Relaxed structures: Pm-3m SrTiO3(110) on Cmcm La3TaO7(001)

2 cells of SrTiO3(110) on 1 of La3TaO7(001), with [1-1-1] along [1-10]; the film is strained by +1.2% and −3.5% in the plane and +0.8% along its normal. The learned potential PET-MAD placed the film on the substrate, for up to three pairs of terminations. DFT then relaxed up to 6 Å on each side of the interface, with the rest of the substrate held and the rest of the film rigid, and the same atoms of each slab alone.

The interface (15 La, 77 O, 14 Sr, 5 Ta and 14 Ti atoms), relaxed in r2SCAN+rVV10:
125
Lattice="6.7355 0 0 2.5273 6.2433 0 0 0 51.84" pbc="T T F"
La 3.519 0.588 6.833
O 1.303 1.067 6.79
O 4.942 2.657 6.758
La 7.394 3.206 6.841
O 7.79 5.439 6.793
O 2.672 3.551 8.324
O 4.972 5.099 8.321
La 2.635 6.086 8.526
Ta 4.609 3.154 8.591
O 4.149 1.249 8.957
O 6.547 2.858 8.962
O 1.314 0.623 10.533
O 8.193 5.261 10.528
La 1.709 2.925 10.573
O 4.334 3.562 10.564
La 5.91 5.756 10.575
O 4.259 1.185 12.211
O 6.566 2.741 12.211
La 0 0 12.478
Ta 4.631 3.122 12.478
O 2.697 3.503 12.745
O 5.004 5.058 12.745
La 3.373 0.456 14.415
O 1.095 0.97 14.415
O 4.904 2.717 14.415
La 7.574 3.288 14.415
O 7.953 5.592 14.415
O 2.697 3.503 16.086
O 5.004 5.058 16.086
La 0 0 16.353
Ta 4.631 3.122 16.353
O 4.259 1.185 16.619
O 6.566 2.741 16.619
O 1.31 0.651 18.29
La 1.688 2.955 18.29
O 4.358 3.527 18.29
O 8.168 5.273 18.29
La 5.89 5.787 18.29
O 6.594 2.761 19.947
La 2.524 6.18 20.195
O 4.327 1.231 20.254
Ta 4.681 3.145 20.259
O 4.883 5.177 20.328
O 2.743 3.482 20.491
O 7.909 5.369 22.078
O 1.034 0.739 22.238
La 7.751 3.07 22.228
O 5.241 3.418 22.197
La 5.798 6.234 22.333
O 2.843 3.502 23.741
O 4.617 1.254 23.948
La 2.45 5.915 23.952
Ta 4.737 3.159 24.088
O 4.774 5.239 24.396
O 6.664 3.073 24.518
O 4.489 3.122 26.16
O 6.739 0.134 26.318
Sr 6.773 2.48 26.897
Sr 4.714 5.48 26.914
O 4.208 0.662 27.271
O 2.122 3.84 27.254
Ti 3.427 2.42 27.46
Ti 8.118 5.597 27.48
O 1.95 1.448 28.48
O 6.603 4.548 28.503
O 4.315 3.019 28.874
O 8.916 6.135 28.969
Ti 1.071 0.84 30.046
Ti 5.717 3.967 30.043
O 4.566 5.465 30.124
Sr 4.427 0.841 30.218
O 6.666 2.34 30.153
Sr 2.331 3.95 30.212
O 2.217 1.607 31.404
O 6.847 4.736 31.403
O 4.506 3.161 31.541
O 6.63 0.04 31.567
O 4.405 0.816 32.878
Ti 3.353 2.377 32.878
Sr 6.72 2.377 32.878
O 2.3 3.938 32.878
Sr 4.616 5.498 32.878
Ti 7.984 5.498 32.878
O 6.614 0.035 34.269
O 2.195 1.596 34.269
O 4.51 3.157 34.269
O 6.826 4.718 34.269
Ti 1.037 0.816 35.66
Sr 4.405 0.816 35.66
O 6.72 2.377 35.66
Sr 2.3 3.938 35.66
Ti 5.668 3.938 35.66
O 4.616 5.498 35.66
O 6.614 0.035 37.051
O 2.195 1.596 37.051
O 4.51 3.157 37.051
O 6.826 4.718 37.051
O 4.405 0.816 38.442
Ti 3.353 2.377 38.442
Sr 6.72 2.377 38.442
O 2.3 3.938 38.442
Sr 4.616 5.498 38.442
Ti 7.984 5.498 38.442
O 6.614 0.035 39.833
O 2.195 1.596 39.833
O 4.51 3.157 39.833
O 6.826 4.718 39.833
Ti 1.113 0.871 41.235
Sr 4.458 0.853 41.199
O 6.679 2.349 41.239
Sr 2.353 3.975 41.199
Ti 5.745 3.992 41.235
O 4.575 5.471 41.239
O 4.414 3.09 42.539
O 9.045 6.211 42.539
O 2.114 1.543 42.671
O 6.745 4.665 42.671
Sr 6.845 2.463 43.969
Sr 4.741 5.585 43.969
Ti 3.642 2.572 44.104
Ti 8.273 5.694 44.104
O 4.259 0.719 44.289
O 2.155 3.84 44.289
O 0.187 0.245 45.104
O 4.819 3.367 45.104

The strained slab of Pm-3m SrTiO3(110) alone (42 O, 14 Sr and 14 Ti atoms), relaxed in r2SCAN+rVV10:
70
Lattice="6.7355 0 0 2.5273 6.2433 0 0 0 32" pbc="T T F"
O 0.188 0.248 6.57
O 4.82 3.369 6.57
O 4.268 0.728 7.39
O 2.164 3.85 7.391
Ti 3.642 2.576 7.57
Ti 8.273 5.698 7.57
Sr 6.85 2.468 7.678
Sr 4.746 5.59 7.678
O 2.118 1.548 8.97
O 6.749 4.67 8.97
O 4.416 3.096 9.136
O 9.046 6.219 9.136
Ti 1.13 0.883 10.42
O 6.684 2.357 10.415
Ti 5.762 4.005 10.42
O 4.579 5.477 10.415
Sr 4.471 0.865 10.457
Sr 2.367 3.986 10.457
O 2.226 1.621 11.791
O 6.857 4.743 11.791
O 6.639 0.056 11.857
O 4.535 3.178 11.857
O 4.447 0.848 13.213
Ti 3.395 2.409 13.213
Sr 6.762 2.409 13.213
O 2.343 3.97 13.213
Sr 4.658 5.531 13.213
Ti 8.026 5.531 13.213
O 6.657 0.068 14.604
O 2.237 1.629 14.604
O 4.553 3.189 14.604
O 6.868 4.75 14.604
Ti 1.079 0.848 15.996
Sr 4.447 0.848 15.996
O 6.762 2.409 15.996
Sr 2.343 3.97 15.996
Ti 5.71 3.97 15.996
O 4.658 5.531 15.996
O 6.657 0.068 17.387
O 2.237 1.629 17.387
O 4.553 3.189 17.387
O 6.868 4.75 17.387
O 4.447 0.848 18.778
Ti 3.395 2.409 18.778
Sr 6.762 2.409 18.778
O 2.343 3.97 18.778
Sr 4.658 5.531 18.778
Ti 8.026 5.531 18.778
O 6.657 0.068 20.169
O 2.237 1.629 20.169
O 4.553 3.189 20.169
O 6.868 4.75 20.169
Sr 4.5 0.885 21.535
Sr 2.396 4.007 21.535
Ti 1.156 0.903 21.571
O 6.721 2.382 21.574
Ti 5.787 4.025 21.571
O 4.617 5.503 21.574
O 6.56 0 22.874
O 4.456 3.122 22.874
O 2.156 1.576 23.007
O 6.787 4.697 23.007
Sr 6.887 2.496 24.304
Sr 4.783 5.617 24.304
Ti 3.684 2.605 24.439
Ti 8.316 5.726 24.439
O 4.301 0.751 24.625
O 2.197 3.873 24.625
O 0.23 0.278 25.44
O 4.861 3.399 25.44

The interface (15 La, 77 O, 14 Sr, 5 Ta and 14 Ti atoms), relaxed in r2SCAN+rVV10:
125
Lattice="6.7355 0 0 2.5273 6.2433 0 0 0 51.2" pbc="T T F"
O 4.205 1.31 6.583
O 6.467 2.835 6.593
La 2.646 6.072 6.885
Ta 4.634 3.112 6.995
O 2.695 3.694 7.011
O 4.831 5.125 7.018
La 3.385 0.312 8.606
La 7.707 3.225 8.607
O 1.088 0.894 8.683
O 8.033 5.574 8.678
O 4.884 2.718 8.803
O 2.713 3.517 10.448
O 4.992 5.045 10.443
Ta 4.653 3.091 10.747
La 2.553 6.205 10.694
O 6.578 2.725 10.946
O 4.268 1.169 10.952
O 1.31 0.651 12.634
La 1.688 2.955 12.634
O 4.358 3.527 12.634
O 8.168 5.273 12.634
La 5.89 5.787 12.634
O 4.259 1.185 14.304
O 6.566 2.741 14.304
La 0 0 14.571
Ta 4.631 3.122 14.571
O 2.697 3.503 14.838
O 5.004 5.058 14.838
La 3.373 0.456 16.508
O 1.095 0.97 16.508
O 4.904 2.717 16.508
La 7.574 3.288 16.508
O 7.953 5.592 16.508
O 2.697 3.503 18.179
O 5.004 5.058 18.179
La 0 0 18.445
Ta 4.631 3.122 18.445
O 4.259 1.185 18.712
O 6.566 2.741 18.712
O 8.183 5.262 20.323
O 1.275 0.612 20.355
La 1.716 2.897 20.357
O 4.34 3.616 20.384
La 5.888 5.726 20.421
O 3.677 1.454 21.848
O 6.425 2.717 21.968
La 9.211 6.173 22.218
Ta 4.498 3.143 22.358
O 2.532 3.587 22.679
O 4.648 5.108 22.697
O 7.25 5.471 23.021
La 3.25 0.57 24.042
O 4.916 2.476 24.136
La 7.383 3.447 24.058
O 0.762 0.861 25.132
O 7.237 5.548 25.647
O 2.624 2.691 25.684
Ti 1.431 1.686 26.645
O 6.835 3.125 26.601
Sr 4.813 1.761 26.813
Sr 2.775 4.927 26.816
O 2.545 0.096 26.891
Ti 6.237 4.873 27.044
O 6.925 0.868 28.149
O 4.811 3.979 28.095
O 2.473 2.507 28.347
O 7.282 5.394 28.382
O 4.774 1.657 29.569
Ti 3.703 3.231 29.563
Sr 2.508 0.147 29.665
Ti 5.944 0.179 29.665
Sr 7.136 3.227 29.718
O 2.801 4.874 29.706
O 7.053 0.976 30.993
O 5.003 4.035 30.991
O 2.635 2.493 31.061
O 7.296 5.638 31.065
O 2.528 0.148 32.418
Ti 1.476 1.709 32.418
Sr 4.844 1.709 32.418
O 7.16 3.27 32.418
Sr 2.74 4.831 32.418
Ti 6.108 4.831 32.418
O 7.054 0.928 33.809
O 2.634 2.489 33.809
O 4.95 4.05 33.809
O 7.266 5.611 33.809
Sr 2.528 0.148 35.2
Ti 5.896 0.148 35.2
O 4.844 1.709 35.2
Ti 3.792 3.27 35.2
Sr 7.16 3.27 35.2
O 2.74 4.831 35.2
O 7.054 0.928 36.591
O 2.634 2.489 36.591
O 4.95 4.05 36.591
O 7.266 5.611 36.591
O 2.528 0.148 37.982
Ti 1.476 1.709 37.982
Sr 4.844 1.709 37.982
O 7.16 3.27 37.982
Sr 2.74 4.831 37.982
Ti 6.108 4.831 37.982
O 7.054 0.928 39.373
O 2.634 2.489 39.373
O 4.95 4.05 39.373
O 7.266 5.611 39.373
Sr 2.581 0.185 40.739
Sr 7.213 3.307 40.739
Ti 5.973 0.203 40.775
O 4.803 1.682 40.778
Ti 3.869 3.324 40.775
O 2.699 4.803 40.778
O 2.538 2.422 42.079
O 7.169 5.544 42.079
O 6.973 0.876 42.211
O 4.869 3.997 42.211
Sr 4.968 1.796 43.509
Sr 2.864 4.917 43.509
Ti 1.766 1.905 43.644
Ti 6.397 5.026 43.644
O 2.382 0.051 43.829
O 7.014 3.173 43.829
O 2.942 2.699 44.644
O 7.574 5.821 44.644
